Relaxed surfaces of NdBr2Cl (Pm)

Miller indices refer to the conventional cell with roughly a = 7.7 Å, b = 4.3 Å, c = 7.9 Å, beta = 118.8°. A slab's termination, or an adsorbate's site, needn't be the most stable one. Unless it was free, the lattice is the bulk crystal's, which may come from another functional.

A (001) slab (8 Br, 4 Cl and 4 Nd atoms), relaxed in r2SCAN+rVV10 with the first 7 atoms held:
16
Lattice="4.3316 0 0 0 7.606 0 0 0 28.0461" pbc="T T F"
Nd 2.166 3.809 11.755
Br 0 5.923 12.036
Br 0 2.497 13.46
Br 2.166 5.079 14.586
Cl 2.166 1.965 16.205
Nd 0 3.868 16.322
Br 0 6.96 16.609
Br 2.166 0.872 7.67
Cl 2.166 5.666 9.402
Nd 0 0.05 9.55
Br 0 3.065 9.76
Cl 2.166 0.912 11.293
Cl 2.166 4.777 18.069
Nd 2.166 0.054 18.538
Br 0 2.205 18.946
Br 0 6.654 20.312

A (101) slab (12 Br, 6 Cl and 6 Nd atoms), relaxed in r2SCAN+rVV10 with the first 10 atoms held:
24
Lattice="4.3316 0 0 0 13.2404 0 0 0 27.4001" pbc="T T F"
Br 0 9.23 11.681
Cl 2.166 6.605 11.797
Cl 2.166 11.675 12.682
Br 2.166 1.938 12.9
Nd 2.166 8.826 13.741
Nd 0 0.005 13.764
Br 0 6.823 14.525
Br 0 10.493 15.072
Br 0 2.507 15.603
Cl 2.166 13.122 15.719
Br 0 2.315 7.833
Cl 2.166 5.083 8.716
Br 2.166 8.418 8.706
Nd 2.166 2.381 9.855
Nd 0 6.742 9.887
Br 0 0.298 10.617
Br 0 4.02 11.199
Cl 2.166 4.889 16.599
Br 2.166 8.461 16.866
Nd 2.166 2.096 17.619
Nd 0 6.442 17.711
Br 0 0.31 18.608
Br 0 3.731 19.108
Cl 2.166 6.598 19.548

A (100) slab (8 Br, 4 Cl and 4 Nd atoms), relaxed in r2SCAN+rVV10 with the first 7 atoms held:
16
Lattice="4.3316 0 0 0 7.7833 0 0 0 27.6391" pbc="T T F"
Br 0 4.754 11.325
Nd 0 0.007 11.582
Br 2.166 2.112 11.81
Cl 2.166 6.699 13.208
Br 0 1.242 14.431
Br 0 5.513 15.675
Nd 2.166 7.638 16.006
Br 0 5.01 7.606
Br 0 1.839 8.995
Nd 2.166 4.02 9.376
Cl 2.166 6.95 9.82
Cl 2.166 2.851 16.438
Br 0 0.644 17.987
Nd 0 3.636 18.184
Br 2.166 5.794 18.517
Cl 2.166 2.818 19.848

A (10-2) slab (12 Br, 6 Cl and 6 Nd atoms), relaxed in r2SCAN+rVV10 with the first 10 atoms held:
24
Lattice="4.3316 0 0 0 13.3503 0 0 0 27.5396" pbc="T T F"
Br 0 9.459 11.649
Br 2.166 6.663 12.001
Cl 2.166 11.966 12.746
Cl 2.166 1.976 12.907
Nd 0 0.28 13.779
Nd 2.166 9.203 13.784
Br 0 7.242 14.624
Br 0 10.827 15.114
Br 0 2.922 15.538
Br 2.166 0.127 15.89
Br 0 2.408 7.917
Cl 2.166 5.162 8.795
Cl 2.166 8.367 8.888
Nd 0 6.861 9.927
Nd 2.166 2.473 9.953
Br 0 0.402 10.684
Br 0 4.081 11.283
Cl 2.166 5.389 16.632
Cl 2.166 8.794 16.767
Nd 2.166 2.657 17.635
Nd 0 7.02 17.685
Br 0 0.933 18.733
Br 0 4.32 19.092
Br 2.166 7.308 19.712

A (10-1) slab (8 Br, 4 Cl and 4 Nd atoms), relaxed in r2SCAN+rVV10 with the first 8 atoms held:
16
Lattice="4.3316 0 0 0 7.8456 0 0 0 27.6368" pbc="T T F"
Br 2.166 0.92 11.268
Nd 2.166 4.009 11.557
Br 0 6.079 11.907
Br 0 2.722 13.259
Cl 2.166 5.143 14.378
Cl 2.166 2.145 15.904
Nd 0 4.103 15.976
Br 0 7.269 16.194
Cl 2.166 0.826 7.726
Cl 2.166 5.856 9.235
Nd 0 0.038 9.379
Br 0 3.144 9.57
Br 2.166 5.035 17.904
Nd 2.166 0.222 18.146
Br 0 2.358 18.551
Br 0 7.13 19.967

A (20-1) slab (12 Br, 6 Cl and 6 Nd atoms), relaxed in r2SCAN+rVV10 with the first 10 atoms held:
24
Lattice="4.3316 0 0 0 13.6534 0 0 0 27.123" pbc="T T F"
Cl 2.166 6.934 11.563
Br 0 4.274 11.757
Br 0 9.674 12.121
Br 0 13.346 12.751
Nd 2.166 11.366 13.448
Nd 0 6.799 13.465
Cl 2.166 5.051 14.351
Br 2.166 8.523 14.692
Cl 2.166 0.071 15.366
Br 0 11.065 15.56
Cl 2.166 13.62 7.847
Br 0 2.874 8.306
Br 0 6.327 8.656
Nd 0 0.068 9.67
Nd 2.166 4.594 9.717
Cl 2.166 11.883 10.518
Br 2.166 1.761 10.929
Br 0 2.741 15.907
Br 0 6.485 16.555
Nd 2.166 4.412 17.244
Nd 0 13.58 17.259
Cl 2.166 12.056 18.312
Br 2.166 1.677 18.608
Br 0 4.516 19.284
